Relaxed structures from a DFT study of these cases:
- the reaction Mg* + iPrOH(g) → Mg(OiPr)* + H* (on O) at a top Mg atom (originally bonded to 5 O) on bare MgO(100)
- a top Mg atom (originally bonded to 5 O) carrying 1 OiPr (the surface has 1 H on its O atoms) on bare MgO(100)

They can include metastable forms and reference structures, such as a clean host or a free molecule. Learned potentials proposed many of the starting structures, and made any amorphous part.

A slab (C3H8Mg48O49), relaxed in r2SCAN+rVV10 with the first 32 atoms held:
108
Lattice="11.8655 0 0 0 11.8655 0 0 0 25" pbc="T T F"
O 1.464 1.476 6
O 4.431 1.476 6
O 7.397 1.476 6
O 10.364 1.476 6
Mg 2.948 2.96 6.04
Mg 5.915 2.96 6.04
Mg 8.881 2.96 6.04
Mg 11.847 2.96 6.04
O 1.464 4.442 6
O 4.431 4.442 6
O 7.397 4.442 6
O 10.364 4.442 6
Mg 2.948 5.926 6.04
Mg 5.915 5.926 6.04
Mg 8.881 5.926 6.04
Mg 11.847 5.926 6.04
O 1.464 7.408 6
O 4.431 7.408 6
O 7.397 7.408 6
O 10.364 7.408 6
Mg 2.948 8.892 6.04
Mg 5.915 8.892 6.04
Mg 8.881 8.892 6.04
Mg 11.847 8.892 6.04
O 1.464 10.375 6
O 4.431 10.375 6
O 7.397 10.375 6
O 10.364 10.375 6
Mg 2.948 11.859 6.04
Mg 5.915 11.859 6.04
Mg 8.881 11.859 6.04
Mg 11.847 11.859 6.04
Mg 1.489 1.491 8.022
Mg 4.44 1.502 8.131
Mg 7.368 1.498 8.142
Mg 10.354 1.48 8.138
O 2.918 2.937 8.144
O 5.915 2.959 8.107
O 8.888 2.957 8.136
Mg 4.443 4.431 8.118
Mg 7.367 4.426 8.146
Mg 10.349 4.452 8.123
O 2.933 5.936 8.107
O 5.929 5.943 8.1
O 8.882 5.923 8.125
O 11.846 5.917 8.129
Mg 1.467 7.404 8.113
Mg 4.436 7.402 8.115
Mg 7.397 7.404 8.112
Mg 10.359 7.403 8.124
O 2.943 8.899 8.117
O 5.918 8.892 8.111
O 8.885 8.892 8.117
O 11.845 8.9 8.124
Mg 1.466 10.371 8.125
Mg 4.445 10.367 8.108
Mg 7.397 10.375 8.115
Mg 10.351 10.367 8.118
O 5.924 11.842 8.103
O 2.908 11.864 8.131
O 8.89 11.862 8.131
O 0.006 0.022 8.16
O 0.004 2.931 8.163
Mg 1.492 4.431 8.155
O 4.419 1.381 10.119
O 4.451 4.545 10.112
Mg 8.834 2.966 10.219
Mg 11.784 3.038 10.219
O 10.349 4.454 10.247
Mg 2.967 5.942 10.191
Mg 5.914 5.932 10.189
Mg 8.865 5.927 10.211
Mg 11.85 5.938 10.21
O 1.464 7.415 10.236
O 4.432 7.428 10.227
O 7.4 7.414 10.233
O 10.365 7.41 10.243
Mg 2.958 8.874 10.197
Mg 5.918 8.885 10.195
Mg 8.87 8.884 10.2
Mg 11.846 8.873 10.202
O 4.444 10.341 10.224
O 7.399 10.371 10.233
O 10.352 10.361 10.245
Mg 3.041 11.783 10.188
Mg 11.774 11.786 10.212
Mg 5.92 11.857 10.182
Mg 8.853 11.859 10.213
O 7.393 1.471 10.276
O 10.388 1.475 10.266
O 1.46 4.427 10.278
O 7.392 4.447 10.273
O 1.463 10.397 10.253
Mg 5.813 2.968 10.479
Mg 3.132 3.071 10.473
O 1.447 1.455 10.643
H 1.513 1.447 11.608
O 4.259 2.992 12.18
H 3.793 1.016 12.587
H 6.184 1.388 13.074
C 4.102 1.972 13.096
H 2.065 2.539 13.589
C 5.417 1.66 13.807
C 3.003 2.306 14.107
H 5.762 2.553 14.334
H 5.32 0.841 14.525
H 3.282 3.197 14.673
H 2.817 1.485 14.805

A slab (C3H8Mg48O49), relaxed in r2SCAN+rVV10 with the first 32 atoms held:
108
Lattice="11.8655 0 0 0 11.8655 0 0 0 25" pbc="T T F"
O 1.464 1.476 6
O 4.431 1.476 6
O 7.397 1.476 6
O 10.364 1.476 6
Mg 2.948 2.96 6.04
Mg 5.915 2.96 6.04
Mg 8.881 2.96 6.04
Mg 11.847 2.96 6.04
O 1.464 4.442 6
O 4.431 4.442 6
O 7.397 4.442 6
O 10.364 4.442 6
Mg 2.948 5.926 6.04
Mg 5.915 5.926 6.04
Mg 8.881 5.926 6.04
Mg 11.847 5.926 6.04
O 1.464 7.408 6
O 4.431 7.408 6
O 7.397 7.408 6
O 10.364 7.408 6
Mg 2.948 8.892 6.04
Mg 5.915 8.892 6.04
Mg 8.881 8.892 6.04
Mg 11.847 8.892 6.04
O 1.464 10.375 6
O 4.431 10.375 6
O 7.397 10.375 6
O 10.364 10.375 6
Mg 2.948 11.859 6.04
Mg 5.915 11.859 6.04
Mg 8.881 11.859 6.04
Mg 11.847 11.859 6.04
Mg 1.476 4.439 8.015
Mg 1.475 1.473 8.133
Mg 4.466 1.482 8.133
Mg 7.374 1.493 8.144
Mg 10.344 1.464 8.116
O 2.914 2.983 8.149
O 5.91 2.959 8.097
O 8.897 2.96 8.123
Mg 4.458 4.421 8.145
Mg 7.373 4.419 8.14
Mg 10.35 4.441 8.131
O 2.912 5.915 8.137
O 5.91 5.933 8.119
O 8.894 5.929 8.12
Mg 1.466 7.416 8.126
Mg 4.448 7.416 8.115
Mg 7.393 7.405 8.123
Mg 10.348 7.419 8.116
O 2.944 8.885 8.122
O 5.915 8.892 8.115
O 8.882 8.892 8.118
O 11.847 8.884 8.123
Mg 1.468 10.379 8.116
Mg 4.439 10.382 8.122
Mg 7.395 10.382 8.119
Mg 10.356 10.378 8.12
O 5.919 11.848 8.113
O 2.939 11.856 8.114
O 8.885 11.854 8.115
O 11.847 11.864 8.122
O 0.006 2.988 8.15
O 0.007 5.901 8.155
Mg 5.92 0.008 10.218
O 4.425 1.419 10.184
O 1.455 1.501 10.247
O 7.421 1.458 10.225
O 10.356 1.461 10.236
Mg 3.069 2.876 10.238
Mg 11.771 2.882 10.202
Mg 8.844 2.953 10.214
O 4.368 4.487 10.187
O 7.423 4.458 10.217
Mg 5.925 5.898 10.221
Mg 8.853 5.924 10.205
Mg 3.031 6.007 10.19
Mg 11.769 6 10.209
O 4.442 7.433 10.233
O 7.397 7.411 10.236
O 10.352 7.424 10.24
Mg 2.959 8.913 10.204
Mg 5.921 8.897 10.203
Mg 8.867 8.899 10.203
Mg 11.842 8.912 10.203
O 1.463 10.374 10.237
O 4.43 10.366 10.235
O 7.398 10.369 10.235
O 10.366 10.374 10.238
Mg 2.961 11.848 10.202
Mg 11.844 11.847 10.203
Mg 8.866 11.857 10.205
O 10.395 4.443 10.254
O 1.462 7.388 10.254
Mg 5.935 2.952 10.562
O 1.436 4.46 10.59
H 1.545 4.405 11.55
H 3.533 2.955 12.347
O 5.623 3.035 12.467
H 4.253 5.256 12.909
C 4.42 3.108 13.072
H 4.366 1.027 13.631
C 4.16 4.49 13.686
C 4.227 1.999 14.11
H 3.169 4.566 14.148
H 4.916 4.696 14.448
H 3.237 2.026 14.576
H 4.988 2.102 14.888

A slab (C3H8Mg48O49), relaxed in r2SCAN+rVV10 with the first 32 atoms held:
108
Lattice="11.8655 0 0 0 11.8655 0 0 0 25" pbc="T T F"
O 1.464 1.476 6
O 4.431 1.476 6
O 7.397 1.476 6
O 10.364 1.476 6
Mg 2.948 2.96 6.04
Mg 5.915 2.96 6.04
Mg 8.881 2.96 6.04
Mg 11.847 2.96 6.04
O 1.464 4.442 6
O 4.431 4.442 6
O 7.397 4.442 6
O 10.364 4.442 6
Mg 2.948 5.926 6.04
Mg 5.915 5.926 6.04
Mg 8.881 5.926 6.04
Mg 11.847 5.926 6.04
O 1.464 7.408 6
O 4.431 7.408 6
O 7.397 7.408 6
O 10.364 7.408 6
Mg 2.948 8.892 6.04
Mg 5.915 8.892 6.04
Mg 8.881 8.892 6.04
Mg 11.847 8.892 6.04
O 1.464 10.375 6
O 4.431 10.375 6
O 7.397 10.375 6
O 10.364 10.375 6
Mg 2.948 11.859 6.04
Mg 5.915 11.859 6.04
Mg 8.881 11.859 6.04
Mg 11.847 11.859 6.04
Mg 1.475 1.478 8.012
O 2.91 0.005 8.137
Mg 4.46 1.494 8.146
Mg 7.373 1.497 8.141
Mg 10.347 1.478 8.131
O 2.913 2.937 8.148
O 5.909 2.961 8.098
O 8.897 2.96 8.122
Mg 1.475 4.445 8.133
Mg 4.468 4.438 8.132
Mg 7.375 4.426 8.143
Mg 10.343 4.454 8.117
O 2.94 5.926 8.117
O 5.918 5.937 8.113
O 8.886 5.931 8.115
O 11.849 5.918 8.124
Mg 1.468 7.405 8.117
Mg 4.439 7.404 8.121
Mg 7.395 7.404 8.118
Mg 10.356 7.406 8.121
O 2.943 8.897 8.121
O 5.915 8.891 8.114
O 8.883 8.891 8.116
O 11.848 8.899 8.123
Mg 1.466 10.368 8.125
Mg 4.449 10.369 8.117
Mg 7.392 10.381 8.125
Mg 10.346 10.364 8.114
O 5.908 11.851 8.121
O 8.896 11.854 8.118
O 0.007 0.018 8.153
O 0.008 2.931 8.152
Mg 5.925 0.018 10.248
O 4.356 1.438 10.186
O 7.428 1.458 10.204
Mg 3.075 3.039 10.222
Mg 8.837 2.965 10.219
Mg 11.769 3.035 10.203
O 4.428 4.496 10.197
O 7.419 4.468 10.22
O 10.357 4.457 10.237
Mg 2.964 5.938 10.203
Mg 5.922 5.918 10.214
Mg 8.866 5.928 10.205
Mg 11.844 5.938 10.205
O 1.463 7.409 10.239
O 4.431 7.418 10.233
O 7.399 7.416 10.233
O 10.367 7.41 10.238
Mg 2.959 8.872 10.203
Mg 5.922 8.89 10.204
Mg 8.867 8.886 10.203
Mg 11.841 8.873 10.203
O 4.439 10.348 10.23
O 7.399 10.369 10.233
O 10.352 10.359 10.238
Mg 3.033 11.775 10.192
Mg 11.765 11.783 10.203
Mg 8.85 11.858 10.205
O 10.396 1.474 10.255
O 1.463 4.411 10.257
O 1.46 10.398 10.254
O 1.438 1.467 10.604
Mg 5.936 2.975 10.556
H 1.499 1.475 11.569
H 5.857 0.714 12.435
O 5.728 2.793 12.462
H 3.517 1.392 12.792
C 5.635 1.605 13.11
C 4.214 1.353 13.638
H 7.662 1.632 13.842
H 4.11 0.384 14.137
C 6.656 1.492 14.246
H 3.942 2.147 14.338
H 6.611 0.525 14.756
H 6.473 2.286 14.974
